Relaxed structures from a DFT study of Si2Cl6 adsorbed on Si-terminated NiSi2(111)

They can include metastable forms and reference structures, such as a clean host or a free molecule. Learned potentials proposed many of the starting structures, and made any amorphous part.

A slab (Cl6Ni36Si74), relaxed in rev-vdW-DF2 with the first 54 atoms held:
116
Lattice="11.5344 0 0 -5.7672 9.9891 0 0 0 30" pbc="T T F"
Si 0 2.22 6
Si 3.845 2.22 6
Si 7.69 2.22 6
Si -1.922 5.55 6
Si 1.922 5.55 6
Si 5.767 5.55 6
Si -3.845 8.879 6
Si 0 8.879 6
Si 3.845 8.879 6
Ni 1.922 1.11 6.785
Ni 5.767 1.11 6.785
Ni 9.612 1.11 6.785
Ni 0 4.44 6.785
Ni 3.845 4.44 6.785
Ni 7.69 4.44 6.785
Ni -1.922 7.769 6.785
Ni 1.922 7.769 6.785
Ni 5.767 7.769 6.785
Si 0 0 7.57
Si 3.845 0 7.57
Si 7.69 0 7.57
Si -1.922 3.33 7.57
Si 1.922 3.33 7.57
Si 5.767 3.33 7.57
Si -3.845 6.659 7.57
Si 0 6.659 7.57
Si 3.845 6.659 7.57
Si 1.922 1.11 9.139
Si 5.767 1.11 9.139
Si 9.612 1.11 9.139
Si 0 4.44 9.139
Si 3.845 4.44 9.139
Si 7.69 4.44 9.139
Si -1.922 7.769 9.139
Si 1.922 7.769 9.139
Si 5.767 7.769 9.139
Ni 0 0 9.924
Ni 3.845 0 9.924
Ni 7.69 0 9.924
Ni -1.922 3.33 9.924
Ni 1.922 3.33 9.924
Ni 5.767 3.33 9.924
Ni -3.845 6.659 9.924
Ni 0 6.659 9.924
Ni 3.845 6.659 9.924
Si 0 2.22 10.709
Si 3.845 2.22 10.709
Si 7.69 2.22 10.709
Si -1.922 5.55 10.709
Si 1.922 5.55 10.709
Si 5.767 5.55 10.709
Si -3.845 8.879 10.709
Si 0 8.879 10.709
Si 3.845 8.879 10.709
Si -1.889 3.311 12.271
Si 1.956 3.311 12.272
Si 5.8 3.311 12.271
Si -3.812 6.64 12.271
Si 0.035 6.64 12.271
Si 3.878 6.64 12.271
Si -5.734 9.969 12.272
Si -1.888 9.969 12.272
Si 1.956 9.968 12.271
Ni 0.036 2.199 13.063
Ni 3.881 2.199 13.064
Ni 7.726 2.199 13.062
Ni -1.886 5.53 13.062
Ni 1.959 5.529 13.065
Ni 5.803 5.529 13.065
Ni -3.809 8.858 13.064
Ni 0.037 8.857 13.064
Ni 3.881 8.857 13.066
Si 5.806 1.087 13.849
Si 9.651 1.087 13.85
Si 0.038 4.418 13.849
Si 7.729 4.418 13.849
Si 1.961 1.087 13.851
Si 3.883 4.418 13.852
Si -1.883 7.747 13.852
Si 1.961 7.746 13.856
Si 5.806 7.747 13.854
Si 0.055 2.187 15.442
Si 3.899 2.189 15.444
Si 7.743 2.187 15.439
Si -1.868 5.521 15.44
Si 1.977 5.518 15.446
Si 5.821 5.52 15.445
Si -3.791 8.845 15.444
Si 0.058 8.845 15.444
Si 3.898 8.846 15.447
Ni 1.977 1.077 16.157
Ni 5.823 1.077 16.153
Ni 9.666 1.079 16.155
Ni 0.054 4.408 16.152
Ni 3.899 4.408 16.158
Ni 7.744 4.41 16.155
Ni -1.867 7.737 16.159
Ni 1.977 7.737 16.165
Ni 5.821 7.737 16.163
Si -1.87 3.302 16.869
Si 1.975 3.296 16.886
Si 5.824 3.299 16.879
Si -3.789 6.628 16.889
Si 0.053 6.625 16.891
Si 3.899 6.625 16.891
Si -5.713 9.957 16.883
Si -1.866 9.956 16.877
Si 1.977 9.96 16.89
Cl -0.575 2.101 19.95
Cl 4.275 2.059 19.952
Cl -3.624 9.491 20.301
Cl 1.539 4.648 20.451
Si 2.752 1.293 21.092
Si 0.94 2.81 21.137
Cl 3.439 0.986 22.996
Cl 0.245 3.001 23.053

A slab (Cl6Ni36Si74), relaxed in rev-vdW-DF2 with the first 54 atoms held:
116
Lattice="11.5344 0 0 -5.7672 9.9891 0 0 0 30" pbc="T T F"
Si 0 2.22 6
Si 3.845 2.22 6
Si 7.69 2.22 6
Si -1.922 5.55 6
Si 1.922 5.55 6
Si 5.767 5.55 6
Si -3.845 8.879 6
Si 0 8.879 6
Si 3.845 8.879 6
Ni 1.922 1.11 6.785
Ni 5.767 1.11 6.785
Ni 9.612 1.11 6.785
Ni 0 4.44 6.785
Ni 3.845 4.44 6.785
Ni 7.69 4.44 6.785
Ni -1.922 7.769 6.785
Ni 1.922 7.769 6.785
Ni 5.767 7.769 6.785
Si 0 0 7.57
Si 3.845 0 7.57
Si 7.69 0 7.57
Si -1.922 3.33 7.57
Si 1.922 3.33 7.57
Si 5.767 3.33 7.57
Si -3.845 6.659 7.57
Si 0 6.659 7.57
Si 3.845 6.659 7.57
Si 1.922 1.11 9.139
Si 5.767 1.11 9.139
Si 9.612 1.11 9.139
Si 0 4.44 9.139
Si 3.845 4.44 9.139
Si 7.69 4.44 9.139
Si -1.922 7.769 9.139
Si 1.922 7.769 9.139
Si 5.767 7.769 9.139
Ni 0 0 9.924
Ni 3.845 0 9.924
Ni 7.69 0 9.924
Ni -1.922 3.33 9.924
Ni 1.922 3.33 9.924
Ni 5.767 3.33 9.924
Ni -3.845 6.659 9.924
Ni 0 6.659 9.924
Ni 3.845 6.659 9.924
Si 0 2.22 10.709
Si 3.845 2.22 10.709
Si 7.69 2.22 10.709
Si -1.922 5.55 10.709
Si 1.922 5.55 10.709
Si 5.767 5.55 10.709
Si -3.845 8.879 10.709
Si 0 8.879 10.709
Si 3.845 8.879 10.709
Si -1.888 3.311 12.272
Si 1.956 3.311 12.271
Si 5.802 3.311 12.271
Si -3.81 6.64 12.271
Si 0.033 6.64 12.271
Si 3.88 6.64 12.271
Si -5.732 9.969 12.272
Si -1.888 9.968 12.271
Si 1.956 9.969 12.272
Ni 0.037 2.199 13.063
Ni 3.882 2.199 13.062
Ni 7.727 2.199 13.064
Ni -1.886 5.529 13.065
Ni 1.96 5.53 13.062
Ni 5.804 5.529 13.065
Ni -3.807 8.857 13.066
Ni 0.036 8.857 13.064
Ni 3.882 8.858 13.064
Si 5.807 1.087 13.849
Si 0.04 4.418 13.849
Si 3.884 4.418 13.849
Si 1.962 1.087 13.85
Si 9.652 1.087 13.851
Si 7.729 4.418 13.852
Si -1.883 7.746 13.856
Si 1.962 7.747 13.852
Si 5.807 7.747 13.854
Si 0.054 2.187 15.443
Si 3.901 2.188 15.439
Si 7.745 2.189 15.444
Si -1.867 5.518 15.446
Si 1.977 5.521 15.44
Si 5.823 5.52 15.445
Si -3.788 8.846 15.447
Si 0.052 8.845 15.444
Si 3.901 8.845 15.444
Ni 1.979 1.079 16.156
Ni 5.821 1.078 16.152
Ni 9.668 1.077 16.157
Ni 0.056 4.408 16.153
Ni 3.9 4.41 16.155
Ni 7.745 4.408 16.158
Ni -1.867 7.737 16.165
Ni 1.977 7.737 16.159
Ni 5.823 7.737 16.163
Si -1.866 3.296 16.886
Si 1.98 3.302 16.87
Si 5.819 3.299 16.879
Si -3.789 6.625 16.891
Si 0.056 6.625 16.891
Si 3.899 6.628 16.889
Si -5.712 9.957 16.884
Si -1.867 9.96 16.889
Si 1.976 9.956 16.876
Cl 7.337 2.02 19.954
Cl 0.653 2.106 19.956
Cl 3.722 9.468 20.301
Cl -1.488 4.629 20.457
Si 8.865 1.264 21.094
Si -0.872 2.798 21.142
Cl 8.177 0.951 22.997
Cl -0.183 2.994 23.059

A slab (Cl6Ni36Si74), relaxed in rev-vdW-DF2 with the first 54 atoms held:
116
Lattice="11.5344 0 0 -5.7672 9.9891 0 0 0 30" pbc="T T F"
Si 0 2.22 6
Si 3.845 2.22 6
Si 7.69 2.22 6
Si -1.922 5.55 6
Si 1.922 5.55 6
Si 5.767 5.55 6
Si -3.845 8.879 6
Si 0 8.879 6
Si 3.845 8.879 6
Ni 1.922 1.11 6.785
Ni 5.767 1.11 6.785
Ni 9.612 1.11 6.785
Ni 0 4.44 6.785
Ni 3.845 4.44 6.785
Ni 7.69 4.44 6.785
Ni -1.922 7.769 6.785
Ni 1.922 7.769 6.785
Ni 5.767 7.769 6.785
Si 0 0 7.57
Si 3.845 0 7.57
Si 7.69 0 7.57
Si -1.922 3.33 7.57
Si 1.922 3.33 7.57
Si 5.767 3.33 7.57
Si -3.845 6.659 7.57
Si 0 6.659 7.57
Si 3.845 6.659 7.57
Si 1.922 1.11 9.139
Si 5.767 1.11 9.139
Si 9.612 1.11 9.139
Si 0 4.44 9.139
Si 3.845 4.44 9.139
Si 7.69 4.44 9.139
Si -1.922 7.769 9.139
Si 1.922 7.769 9.139
Si 5.767 7.769 9.139
Ni 0 0 9.924
Ni 3.845 0 9.924
Ni 7.69 0 9.924
Ni -1.922 3.33 9.924
Ni 1.922 3.33 9.924
Ni 5.767 3.33 9.924
Ni -3.845 6.659 9.924
Ni 0 6.659 9.924
Ni 3.845 6.659 9.924
Si 0 2.22 10.709
Si 3.845 2.22 10.709
Si 7.69 2.22 10.709
Si -1.922 5.55 10.709
Si 1.922 5.55 10.709
Si 5.767 5.55 10.709
Si -3.845 8.879 10.709
Si 0 8.879 10.709
Si 3.845 8.879 10.709
Si -1.889 3.311 12.271
Si 1.956 3.31 12.271
Si 5.801 3.311 12.272
Si -3.811 6.64 12.271
Si 0.033 6.64 12.271
Si 3.879 6.639 12.271
Si -5.733 9.969 12.271
Si -1.889 9.969 12.272
Si 1.956 9.969 12.272
Ni 0.036 2.199 13.064
Ni 3.88 2.199 13.063
Ni 7.726 2.2 13.063
Ni -1.887 5.529 13.066
Ni 1.959 5.528 13.064
Ni 5.804 5.529 13.065
Ni -3.809 8.857 13.065
Ni 0.035 8.857 13.064
Ni 3.882 8.857 13.063
Si 5.805 1.088 13.849
Si 0.038 4.417 13.85
Si 1.961 7.747 13.85
Si 1.961 1.087 13.85
Si 9.65 1.087 13.85
Si 3.883 4.417 13.851
Si 7.728 4.417 13.854
Si -1.884 7.747 13.854
Si 5.806 7.747 13.854
Si 0.052 2.188 15.442
Si 3.899 2.188 15.442
Si 7.745 2.19 15.443
Si -1.87 5.519 15.446
Si 1.976 5.519 15.442
Si 5.821 5.518 15.446
Si -3.791 8.847 15.445
Si 0.052 8.846 15.444
Si 3.902 8.845 15.442
Ni 1.975 1.078 16.156
Ni 5.821 1.078 16.153
Ni 9.667 1.077 16.156
Ni 0.052 4.409 16.156
Ni 3.898 4.408 16.157
Ni 7.743 4.408 16.162
Ni -1.869 7.738 16.162
Ni 1.978 7.737 16.155
Ni 5.822 7.737 16.162
Si -1.868 3.297 16.887
Si 1.972 3.3 16.873
Si 5.82 3.297 16.884
Si -3.791 6.628 16.889
Si 0.056 6.627 16.885
Si 3.898 6.627 16.888
Si -5.713 9.958 16.888
Si -1.869 9.96 16.886
Si 1.978 9.957 16.871
Cl 3.612 2.505 19.975
Cl 0.226 8.956 20.016
Cl 7.663 1.882 20.101
Si 6.432 0.619 21.151
Si 4.448 1.739 21.684
Cl 3.142 0.424 22.554
Cl 7.372 0.029 22.871
Cl 4.861 3.269 22.981

A slab (Cl6Ni36Si74), relaxed in rev-vdW-DF2 with the first 54 atoms held:
116
Lattice="11.5344 0 0 -5.7672 9.9891 0 0 0 30" pbc="T T F"
Si 0 2.22 6
Si 3.845 2.22 6
Si 7.69 2.22 6
Si -1.922 5.55 6
Si 1.922 5.55 6
Si 5.767 5.55 6
Si -3.845 8.879 6
Si 0 8.879 6
Si 3.845 8.879 6
Ni 1.922 1.11 6.785
Ni 5.767 1.11 6.785
Ni 9.612 1.11 6.785
Ni 0 4.44 6.785
Ni 3.845 4.44 6.785
Ni 7.69 4.44 6.785
Ni -1.922 7.769 6.785
Ni 1.922 7.769 6.785
Ni 5.767 7.769 6.785
Si 0 0 7.57
Si 3.845 0 7.57
Si 7.69 0 7.57
Si -1.922 3.33 7.57
Si 1.922 3.33 7.57
Si 5.767 3.33 7.57
Si -3.845 6.659 7.57
Si 0 6.659 7.57
Si 3.845 6.659 7.57
Si 1.922 1.11 9.139
Si 5.767 1.11 9.139
Si 9.612 1.11 9.139
Si 0 4.44 9.139
Si 3.845 4.44 9.139
Si 7.69 4.44 9.139
Si -1.922 7.769 9.139
Si 1.922 7.769 9.139
Si 5.767 7.769 9.139
Ni 0 0 9.924
Ni 3.845 0 9.924
Ni 7.69 0 9.924
Ni -1.922 3.33 9.924
Ni 1.922 3.33 9.924
Ni 5.767 3.33 9.924
Ni -3.845 6.659 9.924
Ni 0 6.659 9.924
Ni 3.845 6.659 9.924
Si 0 2.22 10.709
Si 3.845 2.22 10.709
Si 7.69 2.22 10.709
Si -1.922 5.55 10.709
Si 1.922 5.55 10.709
Si 5.767 5.55 10.709
Si -3.845 8.879 10.709
Si 0 8.879 10.709
Si 3.845 8.879 10.709
Si -1.887 3.31 12.271
Si 1.956 3.31 12.271
Si 5.801 3.311 12.271
Si -3.81 6.64 12.272
Si 0.035 6.639 12.271
Si 3.879 6.639 12.272
Si -5.733 9.97 12.272
Si -1.889 9.97 12.271
Si 1.957 9.97 12.271
Ni 0.037 2.2 13.065
Ni 3.882 2.2 13.065
Ni 7.726 2.2 13.062
Ni -1.885 5.527 13.064
Ni 1.959 5.527 13.066
Ni 5.804 5.528 13.065
Ni -3.808 8.859 13.064
Ni 0.037 8.858 13.062
Ni 3.881 8.858 13.063
Si 5.807 1.088 13.849
Si 9.651 1.088 13.849
Si -1.883 7.746 13.849
Si 1.962 1.088 13.851
Si 0.039 4.417 13.856
Si 3.884 4.418 13.854
Si 7.729 4.418 13.852
Si 1.962 7.747 13.851
Si 5.806 7.747 13.852
Si 0.055 2.189 15.446
Si 3.9 2.191 15.444
Si 7.746 2.192 15.44
Si -1.863 5.515 15.444
Si 1.977 5.517 15.447
Si 5.822 5.516 15.444
Si -3.789 8.849 15.444
Si 0.055 8.847 15.439
Si 3.902 8.847 15.443
Ni 1.978 1.079 16.157
Ni 5.823 1.081 16.154
Ni 9.667 1.079 16.152
Ni 0.056 4.407 16.165
Ni 3.9 4.408 16.163
Ni 7.746 4.408 16.159
Ni -1.865 7.737 16.152
Ni 1.978 7.739 16.156
Ni 5.823 7.737 16.158
Si -1.868 3.295 16.891
Si 1.978 3.296 16.891
Si 5.824 3.299 16.889
Si -3.787 6.626 16.877
Si 0.055 6.63 16.89
Si 3.9 6.628 16.885
Si -5.713 9.956 16.885
Si -1.864 9.959 16.878
Si 1.976 9.962 16.87
Cl -3.364 8.715 19.952
Cl 3.319 8.819 19.956
Cl 6.006 6.188 20.321
Cl -0.298 1.353 20.428
Si 6.638 7.978 21.098
Si 4.847 9.519 21.132
Cl -4.211 7.677 23.004
Cl 4.161 9.738 23.048

A slab (Cl6Ni36Si74), relaxed in rev-vdW-DF2 with the first 54 atoms held:
116
Lattice="11.5344 0 0 -5.7672 9.9891 0 0 0 30" pbc="T T F"
Si 0 2.22 6
Si 3.845 2.22 6
Si 7.69 2.22 6
Si -1.922 5.55 6
Si 1.922 5.55 6
Si 5.767 5.55 6
Si -3.845 8.879 6
Si 0 8.879 6
Si 3.845 8.879 6
Ni 1.922 1.11 6.785
Ni 5.767 1.11 6.785
Ni 9.612 1.11 6.785
Ni 0 4.44 6.785
Ni 3.845 4.44 6.785
Ni 7.69 4.44 6.785
Ni -1.922 7.769 6.785
Ni 1.922 7.769 6.785
Ni 5.767 7.769 6.785
Si 0 0 7.57
Si 3.845 0 7.57
Si 7.69 0 7.57
Si -1.922 3.33 7.57
Si 1.922 3.33 7.57
Si 5.767 3.33 7.57
Si -3.845 6.659 7.57
Si 0 6.659 7.57
Si 3.845 6.659 7.57
Si 1.922 1.11 9.139
Si 5.767 1.11 9.139
Si 9.612 1.11 9.139
Si 0 4.44 9.139
Si 3.845 4.44 9.139
Si 7.69 4.44 9.139
Si -1.922 7.769 9.139
Si 1.922 7.769 9.139
Si 5.767 7.769 9.139
Ni 0 0 9.924
Ni 3.845 0 9.924
Ni 7.69 0 9.924
Ni -1.922 3.33 9.924
Ni 1.922 3.33 9.924
Ni 5.767 3.33 9.924
Ni -3.845 6.659 9.924
Ni 0 6.659 9.924
Ni 3.845 6.659 9.924
Si 0 2.22 10.709
Si 3.845 2.22 10.709
Si 7.69 2.22 10.709
Si -1.922 5.55 10.709
Si 1.922 5.55 10.709
Si 5.767 5.55 10.709
Si -3.845 8.879 10.709
Si 0 8.879 10.709
Si 3.845 8.879 10.709
Si -1.891 3.309 12.27
Si 1.955 3.309 12.271
Si 5.801 3.31 12.272
Si -3.812 6.639 12.271
Si 0.033 6.639 12.271
Si 3.879 6.639 12.271
Si -5.734 9.968 12.271
Si -1.89 9.968 12.272
Si 1.956 9.969 12.272
Ni 0.034 2.197 13.062
Ni 3.881 2.198 13.063
Ni 7.725 2.198 13.065
Ni -1.888 5.527 13.064
Ni 1.958 5.527 13.062
Ni 5.804 5.528 13.067
Ni -3.81 8.856 13.064
Ni 0.035 8.857 13.064
Ni 3.882 8.857 13.065
Si 1.96 1.086 13.847
Si 0.038 4.415 13.848
Si 1.961 7.746 13.849
Si 5.805 1.087 13.852
Si 9.65 1.086 13.853
Si 3.883 4.416 13.851
Si 7.727 4.416 13.855
Si -1.885 7.746 13.85
Si 5.805 7.746 13.856
Si 0.049 2.184 15.439
Si 3.9 2.186 15.443
Si 7.743 2.188 15.445
Si -1.872 5.515 15.444
Si 1.976 5.517 15.439
Si 5.82 5.517 15.448
Si -3.792 8.845 15.445
Si 0.053 8.845 15.444
Si 3.901 8.845 15.445
Ni 1.975 1.077 16.15
Ni 5.822 1.076 16.159
Ni 9.665 1.076 16.16
Ni 0.051 4.404 16.154
Ni 3.897 4.406 16.158
Ni 7.742 4.406 16.163
Ni -1.87 7.735 16.155
Ni 1.977 7.734 16.153
Ni 5.821 7.736 16.165
Si -1.869 3.295 16.889
Si 1.97 3.296 16.868
Si 5.819 3.296 16.888
Si -3.789 6.628 16.891
Si 0.053 6.622 16.875
Si 3.896 6.625 16.89
Si -5.712 9.959 16.89
Si -1.869 9.957 16.884
Si 1.977 9.954 16.88
Cl 3.525 2.624 19.969
Cl 0.288 8.468 19.95
Cl 7.135 1.616 20.379
Cl -3.354 9.476 20.359
Si 5.895 0.159 21.116
Si 3.661 0.929 21.116
Cl 3.082 1.375 23.028
Cl 0.694 9.684 23.028
